Relaxed structures: Ca3TaN3

One point defect at a time was put into Ca3TaN3: Ca vacancy (4-fold site); Ta interstitial; Ar interstitial. The perfect cell has 28 atoms. Its lattice was held, and the atoms relaxed.

A neutral Ca vacancy (4-fold site) in Ca3TaN3 (Cmcm), 28-atom cell, relaxed in r2SCAN:
27
Lattice="4.3722 -5.3179 5.1369 4.3722 5.3179 5.1369 -4.3722 5.3179 5.1369" pbc="T T T"
Ca 2.33 -1.263 3.853
Ca -0.052 1.051 3.853
N 2.593 1.146 3.853
Ca -1.926 3.983 3.853
Ta 4.542 -2.038 5.986
N 1.7 4.191 6.199
N 4.471 -3.95 6.38
N 2.8 -1.381 6.397
Ca 2.505 0.99 6.39
N -1.572 3.937 6.445
N 0.099 1.368 6.462
Ca 4.063 4.175 6.495
Ca -1.867 6.308 6.453
Ca 1.95 6.67 6.452
Ta 0.17 3.28 6.857
Ca 6.221 -1.013 8.99
Ca 0.16 0.987 8.99
N 2.617 1.017 8.99
N 6.071 1.4 8.99
Ta 4.263 2.078 8.99
N 4.36 4.009 8.99
N 1.85 6.951 8.99
Ta -0.035 7.393 8.99
Ca 4.063 4.175 11.484
Ca 1.95 6.67 11.527
N 1.7 4.191 11.781
N 4.269 3.991 14.126

A neutral Ca vacancy (4-fold site) in Ca3TaN3 (Cmcm), 28-atom cell, relaxed in PBEsol:
27
Lattice="4.3472 -5.2737 5.098 4.3472 5.2737 5.098 -4.3472 5.2737 5.098" pbc="T T T"
Ca 2.317 -1.252 3.823
Ca -0.049 1.05 3.823
N 2.557 1.132 3.823
Ca -1.912 3.949 3.823
Ta 4.517 -2.013 5.943
N 1.712 4.163 6.153
N 4.443 -3.919 6.335
Ca 2.489 0.993 6.345
N 2.77 -1.364 6.354
N 0.096 1.354 6.41
N -1.577 3.91 6.391
Ca 4.057 4.134 6.442
Ca -1.858 6.266 6.4
Ca 1.937 6.611 6.403
Ta 0.17 3.261 6.802
Ca 6.183 -1.021 8.921
Ca 0.14 0.981 8.921
N 2.579 1.013 8.921
N 6.047 1.385 8.921
Ta 4.236 2.055 8.921
N 4.337 3.978 8.921
N 1.848 6.888 8.921
Ta -0.038 7.317 8.921
N -0.101 9.227 8.921
Ca 4.057 4.134 11.401
Ca 1.937 6.611 11.44
N 1.712 4.163 11.69

A neutral Ta interstitial in Ca3TaN3 (Cmcm), 28-atom cell, relaxed in r2SCAN:
{"group": "C2/m", "cell": {"a": 14.787, "b": 8.744, "c": 10.274, "beta": 134.01}, "sites": [["Ca", "4i", 0.1001, 0.5, 0.9783], ["Ca", "4i", 0.1132, 0.5, 0.4962], ["Ca", "8j", 0.0982, 0.2167, 0.7256], ["Ca", "8j", 0.1326, 0.2299, 0.2716], ["N", "4i", 0.1132, 0.5, 0.7447], ["N", "4i", 0.1308, 0.5, 0.2486], ["N", "8j", 0.0934, 0.1804, 0.9739], ["N", "8j", 0.1257, 0.2106, 0.5061], ["Ta", "2a", 0, 0, 0], ["Ta", "4i", 0.1893, 0, 0.5706], ["Ta", "4i", 0.203, 0, 0.0643]]}

A neutral Ta interstitial in Ca3TaN3 (Cmcm), 28-atom cell, relaxed in PBEsol:
{"group": "C2/m", "cell": {"a": 14.67, "b": 8.694, "c": 10.196, "beta": 134.03}, "sites": [["Ca", "4i", 0.0993, 0.5, 0.9772], ["Ca", "4i", 0.1141, 0.5, 0.4976], ["Ca", "8j", 0.0977, 0.217, 0.7249], ["Ca", "8j", 0.1334, 0.2305, 0.2719], ["N", "4i", 0.112, 0.5, 0.7437], ["N", "4i", 0.1316, 0.5, 0.2477], ["N", "8j", 0.0921, 0.1803, 0.9723], ["N", "8j", 0.1258, 0.2128, 0.5059], ["Ta", "2a", 0, 0, 0], ["Ta", "4i", 0.1873, 0, 0.5678], ["Ta", "4i", 0.2034, 0, 0.0627]]}

A neutral Ar interstitial in Ca3TaN3 (Cmcm), 28-atom cell, relaxed in r2SCAN:
29
Lattice="4.3722 -5.3179 5.1369 4.3722 5.3179 5.1369 -4.3722 5.3179 5.1369" pbc="T T T"
Ca 0 1.153 3.836
Ca 2.362 -1.261 3.884
N 2.517 1.477 3.879
N 4.372 -3.936 6.424
Ta 4.372 -1.997 6.39
N 2.588 -1.237 6.359
N 0 1.241 6.377
Ca 2.464 1.225 6.383
Ta 0 3.14 6.377
N -1.854 3.85 6.392
N 1.854 3.85 6.392
Ca 4.372 4.167 6.435
Ca -2.007 6.571 6.39
Ca 2.007 6.571 6.39
Ar 0 5.312 7.72
Ca 2.465 -1.222 9.023
Ca 6.279 -1.222 9.023
Ca 0 1.145 8.97
N 2.586 1.24 9.047
N 6.158 1.24 9.047
Ta 4.372 1.996 9.018
N 4.372 3.934 8.985
Ca 2.01 4.057 9.021
N 1.856 6.795 9.016
Ta 0 7.501 9.029
N 1.784 4.081 11.496
Ca 1.908 6.542 11.519
Ca 4.372 4.175 11.574
N 4.372 4.082 14.164

A neutral Ar interstitial in Ca3TaN3 (Cmcm), 28-atom cell, relaxed in PBEsol:
29
Lattice="4.3472 -5.2737 5.098 4.3472 5.2737 5.098 -4.3472 5.2737 5.098" pbc="T T T"
Ca 0 1.142 3.806
Ca 2.352 -1.254 3.854
N 2.492 1.456 3.853
Ta 4.347 -1.97 6.347
N 2.557 -1.228 6.312
N 0 1.228 6.331
Ca 2.452 1.213 6.334
Ta 0 3.123 6.327
N -1.853 3.826 6.34
N 1.853 3.826 6.34
Ca -1.992 6.521 6.342
Ca 1.992 6.521 6.342
N 4.347 -3.9 6.379
Ca 4.347 4.133 6.386
Ar 0 5.269 7.661
Ca 0 1.145 8.902
Ta 4.347 1.969 8.944
N 4.347 3.899 8.913
Ca 2.453 -1.211 8.954
Ca 6.242 -1.211 8.954
N 2.555 1.231 8.978
N 6.139 1.231 8.978
Ca 1.995 4.019 8.952
N 1.855 6.73 8.951
Ta 0 7.43 8.963
N 1.79 4.046 11.41
Ca 1.895 6.487 11.432
Ca 4.347 4.131 11.486
N 4.347 4.05 14.055
